Relaxed structures from a DFT study of the intrinsic stacking fault on (111) in a random zinc-blende Cd0.75Zn0.25Te alloy

They can include metastable forms and reference structures, such as a clean host or a free molecule. Learned potentials proposed many of the starting structures, and made any amorphous part.

The alloy (54 Cd, 72 Te and 18 Zn atoms), relaxed in r2SCAN:
144
Lattice="13.6692 -7.8919 0 0 15.7838 0 -2.2782 1.3153 22.3399" pbc="T T T"
Cd 9.096 -5.169 0.432
Zn 6.936 -1.276 0.446
Zn 11.287 -1.235 0.5
Zn 9.161 2.524 0.51
Cd -0.007 2.649 0.461
Cd 4.629 2.573 0.471
Cd 11.39 6.524 0.514
Cd 2.246 6.575 0.475
Cd 6.876 6.551 0.493
Cd -0.034 10.544 0.493
Cd 4.546 10.622 0.452
Cd 2.32 14.41 0.505
Te 6.991 -1.249 3.137
Te 11.269 -1.208 3.191
Te 9.276 2.553 3.204
Te -0.033 2.588 3.283
Te 4.578 2.603 3.29
Te 11.358 6.424 3.345
Te 6.788 6.548 3.32
Te 2.244 6.593 3.301
Te 9.054 10.513 3.258
Te 4.402 10.629 3.294
Te 0.006 10.676 3.336
Te 2.311 14.318 3.346
Zn 9.109 0.046 4.134
Cd 6.776 -3.887 4.208
Cd 11.344 -3.883 4.152
Cd 4.633 -0.066 4.186
Cd 2.267 3.927 4.226
Cd 6.946 3.859 4.198
Zn 11.405 3.898 4.171
Cd 9.093 7.87 4.246
Cd -0.061 7.967 4.179
Cd 0 15.7 4.223
Cd 4.523 7.963 4.268
Zn 2.227 11.824 4.258
Te 8.988 0.061 6.829
Te 11.378 3.953 6.838
Te 2.251 11.721 6.925
Te 11.377 -3.906 6.98
Te 0.012 0.01 7.041
Te 4.689 0.011 7.021
Te 6.872 3.827 7.033
Te 2.311 3.942 7.041
Te 0.108 7.962 7.011
Te 6.782 11.729 7.042
Te 4.553 8.002 7.108
Te 8.949 7.966 7.068
Cd 11.352 1.299 7.833
Cd 9.051 -2.585 7.874
Zn 6.847 1.31 7.879
Cd 0.013 5.295 7.944
Cd 9.132 5.277 7.939
Zn 2.299 9.225 7.874
Zn 6.772 9.229 7.945
Cd -0.009 13.118 7.947
Cd 2.352 1.287 8.001
Cd 4.619 5.284 7.954
Cd 11.337 9.215 7.953
Cd 4.494 13.124 7.954
Te 2.25 9.202 10.534
Te 6.757 1.388 10.562
Te 6.809 9.213 10.607
Te 9.051 -2.631 10.704
Te 11.383 1.298 10.668
Te 2.39 1.265 10.839
Te 4.622 5.118 10.783
Te -0.011 5.198 10.762
Te 9.309 5.341 10.768
Te 11.403 9.101 10.781
Te 4.345 13.236 10.782
Te -0.001 13.315 10.802
Cd 6.738 -1.259 11.58
Zn 4.59 2.575 11.59
Cd 9.085 2.646 11.593
Cd 2.317 6.563 11.587
Cd 6.91 6.569 11.647
Cd 4.507 10.531 11.597
Cd 0.007 10.585 11.591
Zn 2.209 -1.251 11.704
Cd 11.361 -1.34 11.697
Zn 11.453 6.618 11.707
Cd 9.104 10.49 11.687
Cd 0.027 2.55 11.753
Te 4.591 2.626 14.259
Te 6.802 -1.323 14.403
Te 2.125 -1.203 14.375
Te 9.165 2.61 14.415
Te 2.303 6.564 14.414
Te 11.404 6.709 14.39
Te 0.019 10.508 14.417
Te 4.539 10.535 14.426
Te 11.363 -1.514 14.525
Te 7.013 6.649 14.482
Te 9.191 10.456 14.535
Te -0.123 2.55 14.586
Cd 2.277 3.885 15.312
Cd 6.858 3.94 15.342
Cd 11.427 4.033 15.341
Zn 9.203 7.911 15.336
Zn -0.061 15.778 15.348
Zn 11.361 -4.038 15.403
Cd 4.509 0.015 15.365
Cd 9.102 -0.035 15.4
Cd -0.03 7.843 15.371
Cd 4.617 7.874 15.373
Cd 6.855 11.821 15.406
Cd 2.268 11.928 15.394
Te 9.112 7.854 17.998
Te 0.031 15.655 18.027
Te 11.326 -3.958 18.062
Te 2.311 3.876 18.146
Te 6.684 -3.857 18.235
Te 4.696 -0.04 18.211
Te 9.001 0.101 18.222
Te 6.851 3.758 18.175
Te 11.543 4.023 18.177
Te 4.542 7.85 18.19
Te -0.011 7.933 18.189
Te 2.323 12.029 18.238
Cd -0.01 5.232 19.021
Cd 11.42 9.145 19.014
Cd 6.853 9.217 19.044
Zn 0.049 13.188 19.028
Cd 9.06 -2.579 19.114
Zn 4.541 -2.532 19.129
Cd 2.311 1.206 19.09
Cd 9.123 5.214 19.058
Cd 2.293 9.315 19.093
Zn 6.821 1.285 19.168
Cd 11.351 1.368 19.153
Cd 4.613 5.182 19.151
Te -0.051 13.141 21.697
Te 4.552 -2.45 21.809
Te 9.122 -2.438 21.95
Te 2.416 1.205 21.931
Te 6.833 1.327 21.875
Te 0.053 5.231 21.853
Te 8.979 5.175 21.896
Te 2.292 9.239 21.92
Te 11.408 9.18 21.858
Te 6.869 9.251 21.875
Te 11.238 1.268 21.984
Te 4.733 5.16 21.98

The alloy (54 Cd, 72 Te and 18 Zn atoms), relaxed in r2SCAN:
144
Lattice="13.6692 -7.8919 0 0 15.7838 0 0 -2.6306 22.3434" pbc="T T T"
Cd 6.922 -1.369 0.405
Cd 2.243 -1.296 0.426
Zn 9.182 -5.199 0.474
Zn 13.583 -5.204 0.528
Zn 11.401 -1.386 0.503
Cd 4.503 2.63 0.473
Cd 9.14 2.564 0.461
Cd 13.668 2.616 0.467
Cd 2.207 6.558 0.537
Cd 6.838 6.644 0.513
Cd 11.404 6.67 0.473
Cd 4.595 10.534 0.473
Te 9.241 -5.181 3.161
Te 13.547 -5.163 3.211
Te 11.532 -1.372 3.2
Te 6.864 -1.339 3.234
Te 2.241 -1.36 3.252
Te 13.645 2.491 3.31
Te 4.513 2.649 3.298
Te 9.068 2.593 3.293
Te 11.344 6.568 3.29
Te 6.682 6.669 3.344
Te 4.588 10.393 3.323
Te 2.266 6.72 3.369
Zn 11.376 -3.885 4.123
Cd 13.638 -7.835 4.174
Cd 6.89 -3.984 4.2
Cd 9.206 -0.082 4.209
Cd 4.551 -0.029 4.188
Zn 13.667 -0.029 4.163
Cd 11.374 3.908 4.236
Cd 2.212 4.011 4.206
Zn 4.496 7.893 4.246
Cd 9.056 7.957 4.217
Cd 2.278 11.762 4.221
Cd 6.805 3.991 4.276
Te 11.266 -3.878 6.823
Te 13.649 0.02 6.833
Te 4.523 7.785 6.919
Te 13.661 -7.855 6.996
Te 6.963 -3.926 7.03
Te 9.142 -0.117 7.038
Te 4.594 -0.011 7.011
Te 2.384 4.015 7.031
Te 2.291 11.85 7.038
Te 6.83 4.048 7.114
Te 11.222 4.014 7.06
Te 9.061 7.784 7.051
Cd 13.626 -2.633 7.83
Cd 11.331 -6.523 7.87
Zn 9.126 -2.633 7.884
Cd 2.307 1.341 7.942
Cd 11.404 1.33 7.947
Zn 4.579 5.287 7.867
Zn 9.049 5.28 7.943
Cd 13.611 5.26 7.947
Cd 6.768 9.182 7.95
Cd 4.625 -2.652 8.01
Cd 6.887 1.331 7.966
Cd 2.265 9.177 7.952
Te 4.528 5.263 10.528
Te 9.036 -2.551 10.568
Te 9.086 5.264 10.606
Te 11.327 -6.572 10.699
Te 13.659 -2.636 10.665
Te 4.671 -2.678 10.847
Te 2.279 1.249 10.759
Te 6.902 1.168 10.794
Te 11.586 1.395 10.774
Te 6.619 9.297 10.778
Te 2.276 9.373 10.808
Te 0.014 13.043 10.776
Cd 9.013 -5.199 11.573
Zn 6.87 -1.372 11.613
Cd 11.363 -1.298 11.613
Cd 4.6 2.626 11.582
Cd 2.286 6.642 11.594
Cd 6.786 6.592 11.587
Cd 13.646 -5.282 11.666
Cd 9.189 2.623 11.657
Cd 11.385 6.545 11.669
Zn 0.059 10.564 11.714
Zn 4.486 10.591 11.713
Cd 2.303 -1.399 11.753
Te 6.871 -1.33 14.287
Te 9.079 -5.265 14.394
Te 11.447 -1.341 14.435
Te 4.602 2.623 14.407
Te 2.305 6.55 14.42
Te 6.82 6.595 14.415
Te 0.009 10.649 14.398
Te 4.402 10.634 14.387
Te 13.657 -5.468 14.492
Te 9.303 2.693 14.493
Te 11.483 6.503 14.516
Te 2.159 -1.409 14.585
Cd 4.547 -0.053 15.304
Cd 0.049 7.972 15.346
Zn 13.648 -7.983 15.378
Cd 11.398 -4.005 15.379
Cd 6.788 -3.947 15.399
Cd 9.138 -0.013 15.375
Cd 2.259 3.878 15.361
Cd 6.916 3.94 15.366
Zn 11.483 3.971 15.351
Cd 9.151 7.872 15.365
Cd 4.548 7.981 15.398
Zn 2.208 11.82 15.364
Te 13.609 -7.889 18.034
Te 11.392 3.934 18.017
Te 2.283 11.701 18.046
Te 4.554 -0.044 18.138
Te 6.975 -4.021 18.248
Te 11.31 -3.893 18.199
Te 9.132 -0.191 18.212
Te 6.848 3.932 18.181
Te 2.28 3.951 18.177
Te 0.176 7.962 18.183
Te 8.998 7.974 18.191
Te 4.609 8.082 18.243
Cd 4.577 -2.724 19.031
Cd 11.426 1.281 19.037
Cd 0.026 13.138 19.034
Zn 9.141 -2.703 19.132
Cd 13.649 -2.599 19.112
Cd 2.235 1.277 19.103
Cd 6.864 1.258 19.109
Cd 9.14 5.303 19.094
Cd 4.569 5.36 19.057
Zn 2.343 9.235 19.073
Zn 6.863 9.238 19.136
Cd 11.354 -6.559 19.152
Te 9.277 -2.731 21.816
Te 6.979 9.113 21.814
Te 2.289 9.207 21.751
Te 13.664 -10.326 21.884
Te 4.596 -2.659 21.859
Te 13.529 -2.709 21.939
Te 2.108 1.25 21.948
Te 6.838 1.331 21.93
Te 11.393 1.375 21.869
Te 4.495 5.242 21.879
Te 9.116 5.439 21.935
Te 11.393 -6.562 22.002

The alloy (54 Cd, 72 Te and 18 Zn atoms), relaxed in r2SCAN:
144
Lattice="13.6692 -7.8919 0 0 15.7838 0 2.2782 1.3153 22.3427" pbc="T T T"
Cd 9.204 2.557 0.441
Cd 13.677 -5.194 0.468
Cd 6.901 -1.357 0.475
Zn 11.458 -1.253 0.48
Cd 4.526 2.662 0.46
Cd 11.437 6.545 0.488
Zn 2.192 6.644 0.538
Cd 6.813 6.599 0.475
Zn 0.062 10.467 0.49
Cd 4.485 10.556 0.479
Cd 9.093 10.586 0.472
Cd 2.243 14.393 0.477
Te 11.527 -1.234 3.165
Te 13.842 2.579 3.19
Te 2.164 6.678 3.22
Te 13.622 -5.278 3.288
Te 6.878 -1.46 3.324
Te 4.524 2.595 3.284
Te 9.146 2.598 3.265
Te 11.346 6.55 3.312
Te 6.802 6.602 3.301
Te 8.953 10.617 3.31
Te 4.549 10.685 3.322
Te 2.239 14.314 3.315
Zn 13.663 0.065 4.12
Cd 11.329 -3.888 4.201
Cd 4.556 -0.087 4.193
Cd 9.173 -0.053 4.215
Cd 6.837 3.927 4.205
Cd 11.504 3.861 4.191
Cd 2.239 4.005 4.181
Cd 4.501 7.979 4.183
Zn 2.291 11.805 4.179
Zn 6.777 11.831 4.244
Cd 13.653 7.856 4.256
Cd 9.084 7.954 4.281
Te 13.543 0.07 6.821
Te 2.267 11.853 6.841
Te 6.805 11.726 6.914
Te 11.339 -4.056 7.04
Te 4.571 0.012 7.019
Te 9.239 0.018 7.04
Te 11.429 3.829 7.027
Te 6.875 3.942 7.026
Te 2.267 3.988 7.002
Te 4.667 7.968 7.013
Te 9.115 7.999 7.117
Te 13.507 7.962 7.075
Cd 2.238 9.195 7.828
Cd 13.603 -2.577 7.871
Cd 2.231 1.317 7.95
Zn 11.404 1.315 7.883
Cd 4.583 5.298 7.939
Cd 13.686 5.274 7.947
Zn 6.86 9.231 7.867
Cd 4.552 13.128 7.945
Cd 9.05 -2.662 7.951
Cd 6.897 1.295 8.009
Cd 9.177 5.28 7.959
Zn 11.333 9.23 7.951
Te 6.807 9.203 10.526
Te 11.309 1.391 10.566
Te 11.365 9.212 10.613
Te 13.599 -2.631 10.701
Te 2.262 9.192 10.662
Te 8.899 -2.545 10.779
Te 2.291 1.207 10.778
Te 6.945 1.267 10.848
Te 9.18 5.115 10.787
Te 4.552 5.195 10.757
Te 13.86 5.342 10.774
Te 4.554 13.321 10.798
Cd 11.291 -1.255 11.585
Zn 9.146 2.577 11.609
Cd 13.636 2.647 11.599
Cd 6.875 6.566 11.582
Cd 9.061 10.535 11.593
Cd 4.561 10.587 11.568
Cd 13.664 -5.294 11.686
Zn 6.765 -1.251 11.707
Cd 2.249 6.548 11.675
Cd 11.462 6.569 11.661
Zn 2.337 14.511 11.708
Cd 4.58 2.548 11.758
Te 9.152 2.63 14.283
Te 11.365 -1.314 14.407
Te 6.684 -1.212 14.38
Te 13.714 2.61 14.42
Te 6.872 6.563 14.408
Te 4.576 10.5 14.392
Te 9.094 10.547 14.42
Te 2.289 14.597 14.39
Te 13.763 -5.334 14.536
Te 2.262 6.367 14.503
Te 11.563 6.648 14.497
Te 4.434 2.534 14.591
Cd 6.822 3.887 15.312
Cd 4.532 7.836 15.341
Zn 13.757 7.904 15.344
Cd 2.32 11.915 15.317
Cd 11.426 -3.964 15.379
Zn 4.496 -0.025 15.357
Cd 9.064 0.012 15.378
Cd 13.684 -0.042 15.389
Zn 2.261 3.854 15.408
Cd 11.42 3.944 15.384
Cd 9.171 7.895 15.379
Cd 6.81 11.917 15.397
Te 4.578 -0.159 18.038
Te 13.662 7.844 18.007
Te 2.229 3.947 18.068
Te 6.824 3.885 18.147
Te 11.253 -3.864 18.204
Te 9.243 -0.053 18.224
Te 13.602 0.091 18.21
Te 11.422 3.766 18.221
Te 4.545 7.929 18.157
Te 9.079 7.885 18.195
Te 2.442 11.894 18.151
Te 6.848 12.002 18.242
Cd 2.307 1.259 18.986
Zn 9.087 -2.578 19.073
Cd 13.618 -2.588 19.113
Cd 6.848 1.209 19.074
Zn 11.409 1.25 19.13
Cd 9.136 5.201 19.089
Cd 13.729 5.207 19.086
Cd 4.533 5.268 19.087
Cd 11.409 9.224 19.05
Zn 4.582 13.16 19.072
Cd 2.272 9.259 19.174
Cd 6.809 9.3 19.15
Te 9.061 -2.655 21.734
Te 11.534 1.212 21.814
Te 2.295 1.362 21.825
Te 4.426 13.077 21.758
Te 13.671 -2.456 21.95
Te 6.835 1.287 21.908
Te 9.168 5.238 21.907
Te 13.847 5.172 21.93
Te 4.548 5.458 21.93
Te 11.422 9.222 21.884
Te 2.28 9.231 22.017
Te 6.679 9.163 21.986

The alloy (54 Cd, 72 Te and 18 Zn atoms), relaxed in r2SCAN:
144
Lattice="13.6692 -7.8919 0 0 15.7838 0 0 -2.6306 22.3434" pbc="T T T"
Cd 4.619 -2.653 0.39
Zn 9.197 -2.596 0.409
Cd 9.128 5.205 0.449
Cd 13.662 5.198 0.416
Cd 11.399 -6.496 0.525
Zn 11.393 1.21 0.471
Cd 6.907 1.259 0.461
Cd 2.226 1.359 0.454
Cd 4.476 5.295 0.483
Cd 2.234 9.205 0.493
Cd 6.866 9.262 0.489
Zn 13.57 -2.571 0.556
Te 9.194 -2.701 3.099
Te 4.563 -2.669 3.222
Te 13.526 -2.567 3.248
Te 11.518 1.241 3.159
Te 0.013 13.151 3.25
Te 6.899 1.324 3.295
Te 2.277 1.369 3.278
Te 9.125 5.28 3.268
Te 4.541 5.385 3.314
Te 2.257 9.05 3.34
Te 6.664 9.141 3.328
Te 11.348 -6.406 3.359
Zn 13.661 -0.036 4.124
Cd 13.638 -7.857 4.205
Cd 6.887 -3.951 4.189
Zn 11.349 -3.857 4.161
Cd 9.21 -0.071 4.173
Cd 4.573 -0.014 4.184
Cd 11.394 3.889 4.192
Cd 2.216 4.043 4.204
Zn 4.488 7.869 4.233
Cd 9.058 7.93 4.25
Cd 2.284 11.754 4.204
Cd 6.822 3.99 4.271
Te 13.662 0.029 6.806
Te 11.259 -3.858 6.863
Te 4.53 7.786 6.914
Te 13.644 -7.877 7.027
Te 6.967 -3.901 7.024
Te 9.139 -0.114 7.013
Te 4.581 0.001 7.012
Te 2.381 4.03 7.032
Te 11.218 3.992 7.026
Te 2.296 11.852 7.028
Te 6.826 4.05 7.113
Te 9.062 7.769 7.081
Cd 13.629 -2.612 7.843
Cd 11.324 -6.517 7.885
Zn 9.121 -2.614 7.906
Cd 11.409 1.316 7.932
Cd 2.287 1.351 7.936
Cd 13.601 5.227 7.949
Zn 4.58 5.294 7.875
Zn 9.056 5.26 7.947
Cd 2.273 9.182 7.945
Cd 6.771 9.2 7.935
Cd 4.622 -2.641 8.007
Cd 6.885 1.33 7.954
Te 4.533 5.265 10.533
Te 9.031 -2.546 10.584
Te 9.094 5.252 10.607
Te 11.325 -6.574 10.716
Te 13.664 -2.635 10.677
Te 4.667 -2.676 10.842
Te 6.898 1.167 10.783
Te 2.272 1.252 10.755
Te 11.588 1.388 10.759
Te 6.624 9.301 10.767
Te 2.28 9.372 10.8
Te 0.007 13.033 10.776
Cd 9.012 -5.198 11.587
Zn 6.861 -1.367 11.615
Cd 11.365 -1.297 11.615
Cd 4.597 2.624 11.575
Cd 9.189 2.609 11.649
Cd 2.293 6.645 11.599
Cd 6.797 6.596 11.577
Cd 13.644 -5.282 11.683
Cd 2.296 -1.398 11.741
Cd 11.385 6.54 11.684
Zn 0.06 10.555 11.709
Zn 4.49 10.591 11.704
Te 6.86 -1.316 14.288
Te 9.081 -5.261 14.41
Te 11.446 -1.333 14.436
Te 4.591 2.628 14.4
Te 2.314 6.564 14.425
Te 6.829 6.602 14.407
Te 0.013 10.641 14.391
Te 4.411 10.639 14.377
Te 13.651 -5.464 14.511
Te 9.297 2.688 14.482
Te 11.482 6.495 14.533
Te 2.153 -1.41 14.574
Cd 4.53 -0.045 15.304
Cd 6.909 3.943 15.347
Zn 11.482 3.949 15.343
Zn 2.215 11.818 15.347
Zn 13.649 -7.987 15.39
Cd 11.395 -3.989 15.395
Cd 6.79 -3.931 15.395
Cd 9.134 -0.013 15.376
Cd 2.254 3.891 15.358
Cd 9.152 7.873 15.385
Cd 0.051 7.97 15.355
Cd 4.563 7.99 15.399
Te 13.62 -7.907 18.048
Te 11.388 3.878 18.007
Te 2.299 11.688 18.024
Te 4.521 -0.037 18.138
Te 6.973 -3.993 18.246
Te 11.304 -3.862 18.217
Te 9.116 -0.19 18.212
Te 6.84 3.928 18.16
Te 2.279 3.979 18.175
Te 0.178 7.953 18.191
Te 9.001 7.968 18.213
Te 4.633 8.095 18.245
Cd 4.569 -2.715 19.034
Cd 4.579 5.374 19.047
Cd 0.022 13.092 18.988
Cd 11.367 -6.542 19.112
Cd 11.421 1.237 19.074
Cd 2.223 1.314 19.11
Cd 6.842 1.256 19.085
Cd 9.149 5.275 19.057
Zn 2.351 9.225 19.054
Zn 6.876 9.277 19.137
Zn 9.125 -2.684 19.163
Cd 13.653 -2.597 19.155
Te 2.31 9.193 21.722
Te 7.023 -6.489 21.808
Te 13.626 5.242 21.824
Te 11.417 -6.446 21.949
Te 9.234 -2.704 21.853
Te 4.541 -2.602 21.857
Te 11.386 1.098 21.911
Te 6.778 1.3 21.898
Te 2.071 1.432 21.95
Te 4.561 5.314 21.865
Te 9.155 5.252 21.886
Te 13.57 -2.696 21.988

The alloy (54 Cd, 72 Te and 18 Zn atoms), relaxed in r2SCAN:
144
Lattice="13.6692 -7.8919 0 0 15.7838 0 2.2782 1.3153 22.341" pbc="T T T"
Cd 11.399 -6.52 0.437
Cd 6.896 1.249 0.425
Zn 11.388 1.209 0.447
Cd 6.892 9.294 0.438
Zn 9.132 -2.594 0.453
Zn 13.579 -2.545 0.54
Cd 2.217 1.347 0.461
Cd 9.142 5.208 0.503
Cd 13.689 5.187 0.455
Cd 4.468 5.273 0.461
Cd 2.2 9.244 0.517
Cd 4.605 13.101 0.474
Te 8.937 -2.702 3.148
Te 11.46 1.23 3.129
Te 13.618 -2.457 3.22
Te 2.287 1.319 3.286
Te 6.85 1.276 3.254
Te 13.834 5.189 3.296
Te 4.554 5.315 3.286
Te 9.178 5.279 3.328
Te 11.414 9.222 3.257
Te 6.837 9.334 3.277
Te 4.543 12.966 3.323
Te 2.133 9.276 3.367
Cd 11.326 -3.885 4.164
Cd 4.567 -0.105 4.186
Cd 9.16 -0.06 4.173
Zn 13.611 0.053 4.163
Cd 6.848 3.935 4.202
Cd 11.485 3.866 4.19
Cd 2.217 4.004 4.18
Cd 13.674 7.858 4.241
Cd 4.524 7.987 4.206
Zn 2.305 11.798 4.217
Zn 6.799 11.818 4.184
Cd 9.107 7.955 4.275
Te 13.535 0.066 6.864
Te 6.831 11.738 6.874
Te 2.295 11.866 6.879
Te 11.339 -4.061 7.013
Te 4.573 0.008 7.015
Te 9.242 0.027 7.009
Te 11.418 3.823 7.03
Te 6.86 3.945 7.027
Te 2.246 3.975 7.007
Te 4.68 7.978 7.035
Te 13.496 7.947 7.063
Te 9.11 7.999 7.115
Cd 2.243 9.2 7.843
Cd 9.065 -2.649 7.934
Cd 13.588 -2.587 7.89
Cd 2.221 1.298 7.943
Zn 11.395 1.314 7.9
Cd 4.561 5.297 7.932
Cd 13.683 5.261 7.947
Zn 11.33 9.23 7.938
Zn 6.87 9.254 7.87
Cd 6.9 1.294 7.996
Cd 9.166 5.278 7.959
Cd 4.593 13.13 7.957
Te 6.814 9.22 10.529
Te 11.307 1.397 10.58
Te 11.37 9.213 10.601
Te 13.601 -2.633 10.717
Te 2.27 9.196 10.68
Te 8.907 -2.538 10.762
Te 2.293 1.202 10.772
Te 6.948 1.271 10.836
Te 9.175 5.12 10.786
Te 4.546 5.2 10.752
Te 13.862 5.338 10.773
Te 4.568 13.318 10.806
Cd 11.291 -1.253 11.588
Zn 9.139 2.583 11.611
Cd 13.64 2.647 11.614
Cd 6.869 6.576 11.569
Cd 11.464 6.57 11.648
Cd 9.075 10.545 11.587
Cd 4.567 10.588 11.596
Cd 13.667 -5.301 11.685
Zn 6.776 -1.245 11.702
Cd 4.581 2.552 11.745
Cd 2.25 6.551 11.689
Zn 2.342 14.505 11.701
Te 9.138 2.636 14.285
Te 11.357 -1.318 14.409
Te 6.692 -1.203 14.372
Te 13.72 2.61 14.436
Te 6.862 6.567 14.396
Te 4.585 10.506 14.423
Te 9.107 10.548 14.413
Te 2.292 14.589 14.382
Te 13.758 -5.344 14.533
Te 2.26 6.372 14.516
Te 11.566 6.638 14.483
Te 4.428 2.541 14.579
Zn 4.496 -0.018 15.334
Cd 6.809 3.897 15.318
Cd 9.172 7.887 15.349
Zn 13.758 7.892 15.335
Cd 2.324 11.919 15.35
Cd 11.432 -3.964 15.393
Cd 9.066 0.02 15.385
Cd 13.671 -0.047 15.395
Zn 2.25 3.852 15.4
Cd 11.413 3.936 15.378
Cd 4.534 7.837 15.365
Cd 6.835 11.931 15.394
Te 4.585 -0.146 18.008
Te 13.667 7.824 17.997
Te 2.211 3.935 18.06
Te 11.28 -3.862 18.221
Te 9.25 -0.034 18.232
Te 13.585 0.082 18.217
Te 11.404 3.761 18.217
Te 6.808 3.904 18.155
Te 4.565 7.926 18.182
Te 9.094 7.877 18.162
Te 2.456 11.913 18.186
Te 6.908 12.035 18.239
Cd 2.307 1.249 18.971
Cd 11.417 9.213 19.023
Zn 4.634 13.18 19.039
Zn 9.143 -2.546 19.11
Cd 6.845 1.222 19.053
Cd 9.132 5.207 19.091
Cd 13.703 5.194 19.09
Cd 4.498 5.253 19.1
Cd 2.266 9.251 19.131
Cd 6.848 9.327 19.099
Cd 13.635 -2.585 19.157
Zn 11.406 1.261 19.158
Te 4.597 13.152 21.706
Te 9.271 -2.52 21.776
Te 11.507 1.233 21.846
Te 2.25 1.268 21.803
Te 11.421 9.174 21.848
Te 6.805 1.306 21.878
Te 13.675 5.057 21.929
Te 9.076 5.251 21.905
Te 4.336 5.362 21.938
Te 6.823 9.274 21.921
Te 13.666 -2.479 22
Te 15.849 1.266 21.962

The alloy (54 Cd, 72 Te and 18 Zn atoms), relaxed in r2SCAN:
144
Lattice="13.6692 -7.8919 0 0 15.7838 0 -2.2782 1.3153 22.3432" pbc="T T T"
Cd 6.906 1.251 0.43
Cd 2.226 1.353 0.446
Cd 2.222 9.26 0.446
Cd 6.886 9.28 0.396
Cd 11.402 -6.521 0.462
Zn 13.589 -2.568 0.488
Zn 9.155 -2.536 0.453
Zn 11.336 1.247 0.514
Cd 9.155 5.199 0.511
Cd 4.476 5.276 0.492
Cd 0.002 13.066 0.488
Cd 4.582 13.124 0.466
Te 0.002 5.318 3.147
Te 9.061 -2.453 3.153
Te 11.24 1.36 3.217
Te 6.858 9.233 3.226
Te 11.412 -6.569 3.287
Te 6.924 1.229 3.264
Te 2.285 1.288 3.27
Te 9.271 5.197 3.34
Te 4.608 5.283 3.32
Te 2.267 9.34 3.283
Te -0.007 12.973 3.337
Te 4.385 13.059 3.307
Cd 11.341 -3.863 4.117
Cd -0.059 7.973 4.141
Cd 6.816 -3.898 4.198
Cd 4.588 -0.048 4.215
Zn 9.1 0.033 4.17
Cd 6.915 3.89 4.228
Zn 11.423 3.871 4.169
Cd 2.266 3.957 4.19
Cd 9.116 7.882 4.236
Zn 2.217 11.802 4.244
Cd 0.01 15.684 4.211
Cd 4.55 7.963 4.258
Te 11.407 3.941 6.844
Te 9.003 0.055 6.868
Te 2.264 11.725 6.918
Te 11.369 -3.914 6.954
Te 0.014 -0.002 7.035
Te 4.68 0.029 7.046
Te 2.293 3.949 7.014
Te 0.12 7.962 6.983
Te 6.802 11.719 7.039
Te 6.855 3.828 7.061
Te 8.942 7.947 7.06
Te 4.557 8 7.103
Cd 9.061 -2.595 7.898
Zn 6.852 1.308 7.899
Cd 11.377 1.29 7.852
Cd -0.004 5.299 7.925
Cd 9.145 5.255 7.929
Zn 2.304 9.228 7.863
Zn 6.777 9.222 7.947
Cd 11.332 9.204 7.931
Cd 4.514 13.126 7.94
Cd 2.335 1.303 8.007
Cd 4.594 5.284 7.962
Cd 0.01 13.113 7.963
Te 2.25 9.204 10.523
Te 6.758 1.389 10.582
Te 6.81 9.206 10.607
Te 9.05 -2.639 10.722
Te 11.391 1.3 10.685
Te -0.015 5.197 10.743
Te 2.387 1.272 10.844
Te 4.611 5.116 10.789
Te 9.312 5.334 10.759
Te 11.401 9.096 10.764
Te 4.35 13.239 10.77
Te 0.006 13.315 10.811
Cd 6.737 -1.26 11.592
Zn 4.587 2.577 11.607
Cd 9.089 2.646 11.609
Cd 2.305 6.567 11.578
Cd 6.91 6.558 11.637
Cd 4.508 10.535 11.585
Cd 0.017 10.585 11.603
Cd 11.365 -1.343 11.696
Zn 2.219 -1.248 11.701
Cd 0.016 2.551 11.744
Zn 11.452 6.615 11.699
Cd 9.107 10.478 11.691
Te 4.587 2.63 14.28
Te 6.808 -1.32 14.415
Te 2.136 -1.203 14.373
Te 9.169 2.609 14.432
Te 2.3 6.571 14.404
Te 11.406 6.698 14.38
Te 0.039 10.509 14.428
Te 4.55 10.544 14.414
Te 11.376 -1.524 14.522
Te 7.017 6.637 14.473
Te 9.2 10.441 14.538
Te -0.127 2.545 14.577
Cd 2.26 3.896 15.307
Cd 11.441 4.026 15.345
Cd 4.623 7.881 15.342
Zn 9.205 7.893 15.334
Zn -0.06 15.77 15.33
Cd 6.871 -3.966 15.4
Zn 11.363 -4.044 15.408
Cd 4.513 0.015 15.384
Cd 9.122 -0.045 15.399
Cd 6.86 3.938 15.367
Cd -0.029 7.843 15.377
Cd 2.287 11.936 15.407
Te 9.112 7.825 17.996
Te 0.024 15.649 18.004
Te 11.322 -3.96 18.069
Te 2.259 3.909 18.142
Te 6.709 -3.866 18.23
Te 4.693 -0.036 18.233
Te 9.03 0.082 18.22
Te 6.841 3.769 18.204
Te 11.567 4.016 18.182
Te -0.022 7.938 18.194
Te 4.541 7.873 18.155
Te 2.352 12.043 18.254
Cd 2.29 1.229 19.042
Cd 11.415 9.138 18.991
Cd 6.863 9.207 19.028
Zn 0.069 13.192 19.026
Zn 4.586 -2.538 19.145
Zn 6.85 1.271 19.135
Cd 4.574 5.21 19.104
Cd 9.147 5.191 19.073
Cd -0.049 5.255 19.079
Cd 2.287 9.319 19.066
Cd 9.067 -2.591 19.151
Cd 11.355 1.374 19.187
Te 0.024 13.179 21.689
Te 4.72 -2.499 21.82
Te 6.953 1.261 21.819
Te 11.363 9.152 21.828
Te 2.26 1.324 21.865
Te 9.118 5.058 21.913
Te 4.524 5.254 21.92
Te -0.195 5.364 21.915
Te 6.878 9.164 21.853
Te 2.27 9.255 21.885
Te 9.099 -2.485 21.992
Te 11.257 1.289 22.023
